Relaxed structures: P41212 TeO2(100) on Fm-3m Ar(100)

3 cells of TeO2(100) on 8 of Ar(100), with [001] along [011]; the film is strained by +2.2% and −3.7% in the plane and +0.2% along its normal. The learned potential PET-MAD placed the film on the substrate, for up to three pairs of terminations. DFT then relaxed up to 6 Å on each side of the interface, with the rest of the substrate held and the rest of the film rigid, and the same atoms of each slab alone.

The interface (56 Ar, 96 O and 48 Te atoms), relaxed in r2SCAN+rVV10:
200
Lattice="7.3206 0 0 0 14.6413 0 0 0 51.2" pbc="T T F"
Ar 3.604 3.652 6.719
Ar 7.265 3.652 6.719
Ar 3.604 7.312 6.719
Ar 7.265 7.312 6.719
Ar 3.604 10.973 6.719
Ar 7.265 10.973 6.719
Ar 3.604 14.633 6.719
Ar 7.265 14.633 6.719
Ar 1.801 1.823 9.459
Ar 5.461 1.823 9.459
Ar 1.801 5.484 9.459
Ar 5.461 5.484 9.459
Ar 1.801 9.144 9.459
Ar 5.461 9.144 9.459
Ar 1.801 12.804 9.459
Ar 5.461 12.804 9.459
Ar 0 0 12.187
Ar 3.66 0 12.187
Ar 0 3.66 12.187
Ar 3.66 3.66 12.187
Ar 0 7.321 12.187
Ar 3.66 7.321 12.187
Ar 0 10.981 12.187
Ar 3.66 10.981 12.187
Ar 1.83 1.83 14.775
Ar 5.49 1.83 14.775
Ar 1.83 5.49 14.775
Ar 5.49 5.49 14.775
Ar 1.83 9.151 14.775
Ar 5.49 9.151 14.775
Ar 1.83 12.811 14.775
Ar 5.49 12.811 14.775
Ar 0 0 17.363
Ar 3.66 0 17.363
Ar 0 3.66 17.363
Ar 3.66 3.66 17.363
Ar 0 7.321 17.363
Ar 3.66 7.321 17.363
Ar 0 10.981 17.363
Ar 3.66 10.981 17.363
Ar 5.534 9.241 19.841
Ar 1.895 1.57 20.146
Ar 5.627 2.195 20.095
Ar 1.87 5.407 20.115
Ar 1.825 9.158 20.189
Ar 3.09 12.667 20.41
Ar 6.868 12.495 20.799
Ar 5.571 5.922 20.934
Ar 4.766 0.009 22.795
Ar 3.594 3.526 22.759
Ar 4.154 10.148 22.857
Ar 2.79 6.957 23.396
Ar 0.298 9.513 23.58
Ar 1.062 1.192 23.723
Ar 0.219 4.665 23.668
Ar 1.977 12.559 24.021
Te 5.566 2.402 25.811
Te 5.587 7.284 25.787
Te 5.572 12.184 25.789
O 4.513 3.92 25.983
O 4.529 8.797 25.969
O 4.506 13.688 25.998
O 7.156 2.95 26.583
O 7.173 7.834 26.569
O 7.161 12.743 26.552
O 2.241 0.55 26.797
O 2.24 5.426 26.778
O 2.253 10.31 26.763
O 5.004 1.41 27.338
O 5.011 6.284 27.305
O 5.023 11.164 27.304
Te 3.659 4.881 27.777
Te 3.664 9.762 27.77
Te 3.657 14.639 27.8
Te 0.248 4.623 27.972
Te 0.248 9.502 27.968
Te 0.251 14.395 27.973
O 1.647 8.43 28.645
O 1.638 13.305 28.648
O 1.639 3.542 28.651
O 6.164 3.956 29.089
O 6.165 8.83 29.079
O 6.166 13.711 29.083
O 3.335 1.482 29.219
O 3.338 6.36 29.208
O 3.334 11.239 29.201
O 0.554 1.082 29.566
O 0.554 5.967 29.555
O 0.553 10.844 29.556
Te 1.939 2.165 30.28
Te 1.942 7.043 30.269
Te 1.94 11.92 30.269
Te 5.613 2.387 30.357
Te 5.613 7.266 30.358
Te 5.615 12.149 30.356
O 4.193 3.523 30.932
O 4.194 8.405 30.927
O 4.194 13.285 30.928
O 2.325 0.572 31.582
O 6.985 2.897 31.556
O 2.325 5.452 31.582
O 6.985 7.778 31.556
O 2.325 10.333 31.582
O 6.985 12.658 31.556
O 5.14 1.053 32.001
O 5.14 5.934 32.001
O 5.14 10.814 32.001
Te 3.768 4.777 32.602
Te 3.768 9.657 32.602
Te 3.768 14.537 32.602
Te 0.103 4.602 32.806
Te 0.103 9.482 32.806
Te 0.103 14.363 32.806
O 1.518 3.439 33.366
O 1.518 8.319 33.366
O 1.518 13.2 33.366
O 6.018 4.061 33.944
O 6.018 8.942 33.944
O 6.018 13.822 33.944
O 3.362 1.504 33.971
O 3.362 6.385 33.971
O 3.362 11.265 33.971
O 0.549 1.022 34.393
O 0.549 5.903 34.393
O 0.549 10.783 34.393
Te 1.921 2.176 34.996
Te 1.921 7.056 34.996
Te 1.921 11.937 34.996
Te 5.584 2.352 35.199
Te 5.584 7.232 35.199
Te 5.584 12.113 35.199
O 4.172 3.526 35.751
O 4.172 8.406 35.751
O 4.172 13.287 35.751
O 6.985 2.897 36.341
O 6.985 7.778 36.341
O 6.985 12.658 36.341
O 2.325 0.572 36.367
O 2.325 5.452 36.367
O 2.325 10.333 36.367
O 5.14 1.053 36.786
O 5.14 5.934 36.786
O 5.14 10.814 36.786
Te 3.768 4.777 37.386
Te 3.768 9.657 37.386
Te 3.768 14.537 37.386
Te 0.103 4.602 37.591
Te 0.103 9.482 37.591
Te 0.103 14.363 37.591
O 1.518 3.439 38.151
O 1.518 8.319 38.151
O 1.518 13.2 38.151
O 6.018 4.061 38.729
O 6.018 8.942 38.729
O 6.018 13.822 38.729
O 3.362 1.504 38.756
O 3.362 6.385 38.756
O 3.362 11.265 38.756
O 0.549 0.982 39.239
O 0.549 5.863 39.239
O 0.549 10.743 39.239
Te 1.949 2.113 39.86
Te 1.949 6.993 39.86
Te 1.949 11.874 39.86
Te 5.588 2.378 39.962
Te 5.588 7.258 39.962
Te 5.588 12.139 39.962
O 4.185 3.456 40.662
O 4.185 8.336 40.662
O 4.185 13.217 40.662
O 6.992 3.01 41.058
O 6.992 7.891 41.058
O 6.992 12.771 41.058
O 2.447 0.599 41.2
O 2.447 5.48 41.2
O 2.447 10.36 41.2
O 5.272 0.988 41.573
O 5.272 5.869 41.573
O 5.272 10.749 41.573
Te 3.885 4.784 42.283
Te 3.885 9.664 42.283
Te 3.885 14.545 42.283
Te 7.297 4.554 42.447
Te 7.297 9.435 42.447
Te 7.297 14.315 42.447
O 1.365 3.171 42.917
O 1.365 8.051 42.917
O 1.365 12.932 42.917
O 5.869 3.996 43.447
O 5.869 8.876 43.447
O 5.869 13.756 43.447
O 3.491 1.556 43.713
O 3.491 6.437 43.713
O 3.491 11.317 43.713
O 0.792 0.648 44.241
O 0.792 5.529 44.241
O 0.792 10.409 44.241
Te 1.884 2.15 44.453
Te 1.884 7.03 44.453
Te 1.884 11.911 44.453

The strained slab of P41212 TeO2(100) alone (96 O and 48 Te atoms), relaxed in r2SCAN+rVV10:
144
Lattice="7.3206 0 0 0 14.6413 0 0 0 32" pbc="T T F"
Te 5.555 2.401 6.679
Te 5.555 7.282 6.679
Te 5.555 12.162 6.679
O 4.478 3.9 6.872
O 4.477 8.781 6.872
O 4.477 13.662 6.872
O 7.147 2.976 7.421
O 7.147 7.857 7.421
O 7.147 12.737 7.422
O 2.237 0.55 7.695
O 2.238 5.43 7.695
O 2.238 10.31 7.695
O 5.018 1.383 8.201
O 5.018 6.264 8.202
O 5.017 11.145 8.202
Te 3.661 4.868 8.68
Te 3.66 9.748 8.68
Te 3.66 14.629 8.68
Te 0.254 4.624 8.862
Te 0.254 9.505 8.862
Te 0.254 14.385 8.863
O 1.638 3.525 9.527
O 1.638 8.406 9.527
O 1.638 13.286 9.527
O 6.167 3.938 9.97
O 6.167 8.818 9.97
O 6.167 13.699 9.97
O 3.345 1.472 10.108
O 3.345 6.352 10.107
O 3.345 11.233 10.107
O 0.56 1.067 10.455
O 0.56 5.947 10.454
O 0.56 10.828 10.454
Te 1.942 2.156 11.164
Te 1.942 7.036 11.164
Te 1.942 11.916 11.164
Te 5.615 2.381 11.25
Te 5.615 7.261 11.25
Te 5.615 12.142 11.25
O 4.195 3.516 11.823
O 4.195 8.396 11.823
O 4.195 13.276 11.823
O 2.325 0.565 12.476
O 6.984 2.891 12.45
O 2.325 5.446 12.476
O 6.984 7.771 12.45
O 2.325 10.326 12.476
O 6.984 12.652 12.45
O 5.139 1.047 12.895
O 5.139 5.927 12.895
O 5.139 10.807 12.895
Te 3.767 4.77 13.496
Te 3.767 9.65 13.496
Te 3.767 14.531 13.496
Te 0.102 4.595 13.7
Te 0.102 9.475 13.7
Te 0.102 14.356 13.7
O 1.517 3.432 14.26
O 1.517 8.312 14.26
O 1.517 13.193 14.26
O 6.017 4.055 14.838
O 6.017 8.935 14.838
O 6.017 13.816 14.838
O 3.361 1.498 14.865
O 3.361 6.378 14.865
O 3.361 11.259 14.865
O 0.548 1.016 15.287
O 0.548 5.896 15.287
O 0.548 10.776 15.287
Te 1.92 2.169 15.89
Te 1.92 7.049 15.89
Te 1.92 11.93 15.89
Te 5.583 2.345 16.093
Te 5.583 7.226 16.093
Te 5.583 12.106 16.093
O 4.171 3.519 16.645
O 4.171 8.399 16.645
O 4.171 13.28 16.645
O 6.984 2.891 17.235
O 6.984 7.771 17.235
O 6.984 12.652 17.235
O 2.325 0.565 17.261
O 2.325 5.446 17.261
O 2.325 10.326 17.261
O 5.139 1.047 17.68
O 5.139 5.927 17.68
O 5.139 10.807 17.68
Te 3.767 4.77 18.28
Te 3.767 9.65 18.28
Te 3.767 14.531 18.28
Te 0.102 4.595 18.485
Te 0.102 9.475 18.485
Te 0.102 14.356 18.485
O 1.517 3.432 19.045
O 1.517 8.312 19.045
O 1.517 13.193 19.045
O 3.361 1.498 19.65
O 6.017 4.055 19.623
O 3.361 6.378 19.65
O 6.017 8.935 19.623
O 3.361 11.259 19.65
O 6.017 13.816 19.623
O 0.548 0.976 20.133
O 0.548 5.856 20.133
O 0.548 10.736 20.133
Te 1.949 2.106 20.754
Te 1.949 6.987 20.754
Te 1.949 11.867 20.754
Te 5.588 2.371 20.856
Te 5.588 7.252 20.856
Te 5.588 12.132 20.856
O 4.184 3.449 21.556
O 4.184 8.329 21.556
O 4.184 13.21 21.556
O 6.991 3.003 21.952
O 6.991 7.884 21.952
O 6.991 12.764 21.952
O 2.446 0.593 22.094
O 2.446 5.473 22.094
O 2.446 10.354 22.094
O 5.271 0.981 22.467
O 5.271 5.862 22.467
O 5.271 10.742 22.467
Te 3.884 4.777 23.177
Te 3.884 9.658 23.177
Te 3.884 14.538 23.177
Te 7.296 4.548 23.341
Te 7.296 9.428 23.341
Te 7.296 14.309 23.341
O 1.364 3.164 23.811
O 1.364 8.044 23.811
O 1.364 12.925 23.811
O 5.868 3.989 24.341
O 5.868 8.869 24.341
O 5.868 13.75 24.341
O 3.49 1.55 24.607
O 3.49 6.43 24.607
O 3.49 11.311 24.607
O 0.791 0.642 25.135
O 0.791 5.522 25.135
O 0.791 10.403 25.135
Te 1.883 2.143 25.347
Te 1.883 7.024 25.347
Te 1.883 11.904 25.347
